Relaxed structures: P-62m SrP(10-10) on Pm-3m BaSnO3(110)

1 cell of SrP(10-10) on 2 of BaSnO3(110), with [0001] along [1-10]; the film is strained by +2.4% and −3.2% in the plane and +0.3% along its normal. The learned potential PET-MAD placed the film on the substrate, for up to three pairs of terminations. DFT then relaxed up to 6 Å on each side of the interface, with the rest of the substrate held and the rest of the film rigid, and the same atoms of each slab alone.

The interface (14 Ba, 42 O, 24 P, 14 Sn and 24 Sr atoms), relaxed in r2SCAN+rVV10:
118
Lattice="0 5.8312 0 -8.2465 0 0 0 0 60.48" pbc="T T F"
O -6.184 4.471 6.669
O -2.061 4.471 6.669
Ba -8.245 5.684 7.678
Ba -4.122 5.684 7.678
O -8.245 2.621 7.821
O -4.122 2.621 7.821
Sn -6.183 2.974 7.918
Sn -2.06 2.974 7.918
O -6.185 1.304 9.117
O -2.061 1.304 9.117
O -6.188 4.23 9.489
O -2.065 4.23 9.489
O -4.124 0.017 10.748
O -0.001 0.017 10.748
Ba -4.126 2.889 10.799
Ba -0.003 2.889 10.799
Sn -6.185 5.826 10.752
Sn -2.062 5.826 10.752
O -6.185 1.458 12.221
O -2.062 1.458 12.221
O -6.185 4.373 12.221
O -2.062 4.373 12.221
Ba -4.123 0 13.679
Ba 0 0 13.679
Sn -6.185 2.916 13.679
O -4.123 2.916 13.679
Sn -2.062 2.916 13.679
O 0 2.916 13.679
O -6.185 1.458 15.137
O -2.062 1.458 15.137
O -6.185 4.373 15.137
O -2.062 4.373 15.137
Sn -6.185 0 16.595
O -4.123 0 16.595
Sn -2.062 0 16.595
O 0 0 16.595
Ba -4.123 2.916 16.595
Ba 0 2.916 16.595
O -6.185 1.458 18.053
O -2.062 1.458 18.053
O -6.185 4.373 18.053
O -2.062 4.373 18.053
Ba -4.123 0 19.51
Ba 0 0 19.51
Sn -6.185 2.916 19.51
O -4.123 2.916 19.51
Sn -2.062 2.916 19.51
O 0 2.916 19.51
O -6.185 1.458 20.968
O -2.062 1.458 20.968
O -6.185 4.373 20.968
O -2.062 4.373 20.968
O -8.239 0.045 22.398
Sn -6.192 0.002 22.408
Ba -4.084 2.91 22.426
O -4.135 5.777 22.444
Sn -2.056 5.817 22.423
Ba -0.035 2.92 22.465
O -2.095 1.408 23.869
O -6.13 1.456 23.942
O -1.975 4.325 23.91
O -6.307 4.427 23.897
Ba -4.096 0.038 25.164
Ba -0.044 0.114 25.183
O -4.185 3.214 25.173
Sn -6.128 2.991 25.374
O -8.098 2.861 25.576
Sn -2.139 3.014 25.598
O -6.404 4.666 26.807
O -1.846 4.858 26.76
P -5.81 1.642 28.002
Sr -0.116 3.597 27.999
P -5.617 5.281 28.139
Sr -2.758 0.542 28.287
Sr -4.498 3.481 30.403
Sr -7.33 0.63 30.479
P -1.586 2.407 30.472
P -1.604 4.654 30.544
Sr -2.865 0.606 32.629
P -5.663 1.758 32.774
P -5.713 5.284 32.771
Sr -0.097 3.521 32.937
Sr -4.22 3.521 34.94
P -1.54 1.76 35.104
P -1.589 5.286 35.109
Sr -6.976 0.601 35.278
Sr -3.147 0.632 37.438
P -5.729 2.4 37.439
Sr -0.37 3.54 37.438
P -5.653 4.656 37.438
Sr -6.976 0.602 39.6
P -1.539 1.758 39.771
P -1.59 5.284 39.768
Sr -4.22 3.521 39.934
Sr -0.097 3.521 41.937
P -5.663 1.76 42.101
P -5.712 5.286 42.106
Sr -2.852 0.601 42.275
Sr -7.271 0.632 44.435
P -1.605 2.4 44.436
Sr -4.494 3.54 44.435
P -1.53 4.656 44.434
Sr -2.852 0.602 46.597
P -5.663 1.758 46.768
P -5.713 5.284 46.765
Sr -0.097 3.521 46.931
Sr -4.22 3.521 48.934
P -1.54 1.76 49.098
P -1.589 5.286 49.103
Sr -6.976 0.601 49.272
Sr -3.177 0.614 51.363
Sr -0.384 3.526 51.432
P -5.697 2.393 51.532
P -5.697 4.655 51.529
Sr -7.141 0.609 53.602
P -1.579 1.726 53.623
P -1.582 5.336 53.63
Sr -3.855 3.528 53.841

The strained slab of P-62m SrP(10-10) alone (24 P and 24 Sr atoms), relaxed in r2SCAN+rVV10:
48
Lattice="0 5.8312 0 -8.2465 0 0 0 0 40.32" pbc="T T F"
Sr -8.007 3.53 7.264
Sr -3.063 0.613 7.529
P -5.739 1.73 7.457
P -5.736 5.328 7.467
P -1.597 2.403 9.565
P -1.597 4.651 9.562
Sr -7.324 0.616 9.733
Sr -4.546 3.526 9.656
Sr -2.882 0.604 11.799
P -5.686 1.759 12.002
P -5.737 5.285 11.999
Sr -0.12 3.522 12.165
Sr -4.244 3.522 14.167
P -1.563 1.761 14.332
P -1.612 5.287 14.336
Sr -6.999 0.601 14.506
Sr -3.171 0.633 16.666
P -5.752 2.4 16.666
Sr -0.394 3.541 16.665
P -5.677 4.657 16.665
Sr -6.999 0.602 18.827
P -1.563 1.759 18.999
P -1.613 5.285 18.995
Sr -4.244 3.522 19.162
Sr -0.121 3.522 21.164
P -5.686 1.761 21.329
P -5.736 5.287 21.333
Sr -2.876 0.601 21.503
Sr -7.294 0.633 23.663
P -1.629 2.4 23.663
Sr -4.518 3.541 23.662
P -1.553 4.657 23.662
Sr -2.876 0.602 25.824
P -5.686 1.759 25.995
P -5.737 5.285 25.992
Sr -0.12 3.522 26.159
Sr -4.244 3.522 28.161
P -1.563 1.761 28.326
P -1.612 5.287 28.33
Sr -6.999 0.601 28.5
Sr -3.201 0.615 30.59
Sr -0.407 3.527 30.659
P -5.721 2.394 30.759
P -5.721 4.656 30.757
Sr -7.165 0.61 32.829
P -1.603 1.726 32.851
P -1.605 5.337 32.858
Sr -3.878 3.529 33.069
